Relaxed structures: PbFAt

In a sheet of PbFAt, one Pb atom in 8 was replaced by Ge, Ag or Sb. All runs used one cell of 24 atoms, in which the atoms and the in-plane lattice relaxed.

A sheet of PbFAt, relaxed in r2SCAN (VASP):
24
Lattice="8.4751 0 0 0 8.4751 0 0 0 19.2877" pbc="T T F"
At 2.119 0 6.48
At 6.356 0 6.48
At 2.119 4.238 6.48
At 6.356 4.238 6.48
Pb 0 2.119 8.202
Pb 4.238 2.119 8.202
Pb 0 6.356 8.202
Pb 4.238 6.356 8.202
F 0 0 9.644
F 4.238 0 9.644
F 2.119 2.119 9.644
F 6.356 2.119 9.644
F 0 4.238 9.644
F 4.238 4.238 9.644
F 2.119 6.356 9.644
F 6.356 6.356 9.644
Pb 2.119 0 11.085
Pb 6.356 0 11.085
Pb 2.119 4.238 11.085
Pb 6.356 4.238 11.085
At 0 2.119 12.807
At 4.238 2.119 12.807
At 0 6.356 12.807
At 4.238 6.356 12.807

A sheet of PbFAt, relaxed in PBEsol (VASP):
24
Lattice="8.346 0 0 0 8.346 0 0 0 19.2877" pbc="T T F"
At 2.086 0 6.48
At 6.259 0 6.48
At 2.086 4.173 6.48
At 6.259 4.173 6.48
Pb 0 2.086 8.188
Pb 4.173 2.086 8.188
Pb 0 6.259 8.188
Pb 4.173 6.259 8.188
F 0 0 9.644
F 4.173 0 9.644
F 2.086 2.086 9.644
F 6.259 2.086 9.644
F 0 4.173 9.644
F 4.173 4.173 9.644
F 2.086 6.259 9.644
F 6.259 6.259 9.644
Pb 2.086 0 11.1
Pb 6.259 0 11.1
Pb 2.086 4.173 11.1
Pb 6.259 4.173 11.1
At 0 2.086 12.808
At 4.173 2.086 12.808
At 0 6.259 12.808
At 4.173 6.259 12.808

Ge substituting for Pb in a sheet of PbFAt, 1 in 8, relaxed in r2SCAN (VASP):
24
Lattice="8.4178 0 0 0 8.4178 0 0 0 19.2877" pbc="T T F"
At 2.104 0 6.421
At 6.313 4.209 6.431
At 6.313 0 6.482
At 2.104 4.209 6.482
Pb 4.232 2.128 8.202
Pb 8.395 2.128 8.202
Pb 4.232 6.29 8.202
Pb 8.395 6.29 8.202
F 6.313 2.036 9.619
F 0.068 4.209 9.619
F 4.141 4.209 9.619
F 6.313 6.381 9.619
F 0.241 0 9.68
F 3.967 0 9.68
F 2.104 1.863 9.68
F 2.104 6.555 9.68
Ge 2.104 0 10.672
Pb 6.313 0 11.217
Pb 2.104 4.209 11.217
Pb 6.313 4.209 11.243
At 4.223 2.118 12.82
At 8.404 2.118 12.82
At 4.223 6.299 12.82
At 8.404 6.299 12.82

Ge substituting for Pb in a sheet of PbFAt, 1 in 8, relaxed in PBEsol (VASP):
24
Lattice="8.2843 0 0 0 8.2843 0 0 0 19.2877" pbc="T T F"
At 2.071 0 6.441
At 6.213 4.142 6.427
At 6.213 0 6.477
At 2.071 4.142 6.477
Pb 4.16 2.089 8.193
Pb 8.266 2.089 8.193
Pb 4.16 6.195 8.193
Pb 8.266 6.195 8.193
F 6.213 2.02 9.623
F 0.051 4.142 9.623
F 4.091 4.142 9.623
F 6.213 6.264 9.623
F 0.197 0 9.695
F 3.945 0 9.695
F 2.071 1.874 9.695
F 2.071 6.41 9.695
Ge 2.071 0 10.734
Pb 6.213 0 11.206
Pb 2.071 4.142 11.206
Pb 6.213 4.142 11.23
At 0.009 2.062 12.803
At 4.133 2.062 12.803
At 0.009 6.222 12.803
At 4.133 6.222 12.803

Ag substituting for Pb in a sheet of PbFAt, 1 in 8, spin-polarized, relaxed in r2SCAN (VASP):
24
Lattice="8.4082 0 0 0 8.4082 0 0 0 19.2877" pbc="T T F"
At 2.102 0 6.333
At 6.306 0 6.293
At 2.102 4.204 6.293
At 6.306 4.204 6.465
Pb 0.049 2.053 8.096
Pb 4.155 2.053 8.096
Pb 0.049 6.356 8.096
Pb 4.155 6.356 8.096
F 4.433 0 9.456
F 8.18 0 9.456
F 2.102 2.331 9.456
F 2.102 6.077 9.456
F 6.306 2.156 9.661
F 4.258 4.204 9.661
F 8.354 4.204 9.661
F 6.306 6.252 9.661
Pb 6.306 0 10.923
Pb 2.102 4.204 10.923
Pb 6.306 4.204 10.894
Ag 2.102 0 12.693
At 0.06 2.042 12.946
At 4.144 2.042 12.946
At 0.06 6.367 12.946
At 4.144 6.367 12.946

Ag substituting for Pb in a sheet of PbFAt, 1 in 8, spin-polarized, relaxed in PBEsol (VASP):
24
Lattice="8.2626 0 0 0 8.2626 0 0 0 19.2877" pbc="T T F"
At 2.066 0 6.308
At 6.197 0 6.295
At 2.066 4.131 6.295
At 6.197 4.131 6.438
Pb 0.045 2.021 8.084
Pb 4.087 2.021 8.084
Pb 0.045 6.242 8.084
Pb 4.087 6.242 8.084
F 4.34 0 9.463
F 8.054 0 9.463
F 2.066 2.274 9.463
F 2.066 5.988 9.463
F 6.197 2.122 9.659
F 4.187 4.131 9.659
F 8.207 4.131 9.659
F 6.197 6.141 9.659
Pb 6.197 0 10.942
Pb 2.066 4.131 10.942
Pb 6.197 4.131 10.934
Ag 2.066 0 12.706
At 0.051 2.014 12.943
At 4.08 2.014 12.943
At 0.051 6.248 12.943
At 4.08 6.248 12.943

Sb substituting for Pb in a sheet of PbFAt, 1 in 8, spin-polarized, relaxed in r2SCAN (VASP):
24
Lattice="8.5193 0 0 0 8.5193 0 0 0 19.2877" pbc="T T F"
At 2.13 0 6.413
At 6.389 0 6.373
At 2.13 4.26 6.373
At 6.389 4.26 6.548
Pb 0.048 2.082 8.141
Pb 4.212 2.082 8.141
Pb 0.048 6.437 8.141
Pb 4.212 6.437 8.141
F 4.487 0 9.49
F 8.292 0 9.49
F 2.13 2.357 9.49
F 2.13 6.163 9.49
F 6.389 2.167 9.66
F 4.296 4.26 9.66
F 8.482 4.26 9.66
F 6.389 6.353 9.66
Pb 6.389 0 10.915
Pb 2.13 4.26 10.915
Pb 6.389 4.26 10.893
Sb 2.13 0 12.279
At 4.277 2.147 12.895
At 8.502 2.147 12.895
At 4.277 6.372 12.895
At 8.502 6.372 12.895

Sb substituting for Pb in a sheet of PbFAt, 1 in 8, spin-polarized, relaxed in PBEsol (VASP):
24
Lattice="8.3828 0 0 0 8.3828 0 0 0 19.2877" pbc="T T F"
At 2.096 0 6.404
At 6.287 0 6.394
At 2.096 4.191 6.394
At 6.287 4.191 6.541
Pb 0.046 2.049 8.134
Pb 4.145 2.049 8.134
Pb 0.046 6.334 8.134
Pb 4.145 6.334 8.134
F 4.386 0 9.515
F 8.188 0 9.515
F 2.096 2.29 9.515
F 2.096 6.093 9.515
F 6.287 2.128 9.656
F 4.224 4.191 9.656
F 8.351 4.191 9.656
F 6.287 6.255 9.656
Pb 6.287 0 10.931
Pb 2.096 4.191 10.931
Pb 6.287 4.191 10.932
Sb 2.096 0 12.188
At 4.215 2.119 12.879
At 8.36 2.119 12.879
At 4.215 6.264 12.879
At 8.36 6.264 12.879
